Relaxed crystal structures

Mn3Co4Ge (I4/mmm), relaxed in r2SCAN:
{"group": "I4/mmm", "cell": {"a": 4.036, "c": 11.644}, "sites": [["Mn", "2a", 0, 0, 0], ["Mn", "4e", 0, 0, 0.2517], ["Co", "8g", 0, 0.5, 0.1244], ["Ge", "2b", 0, 0, 0.5]]}
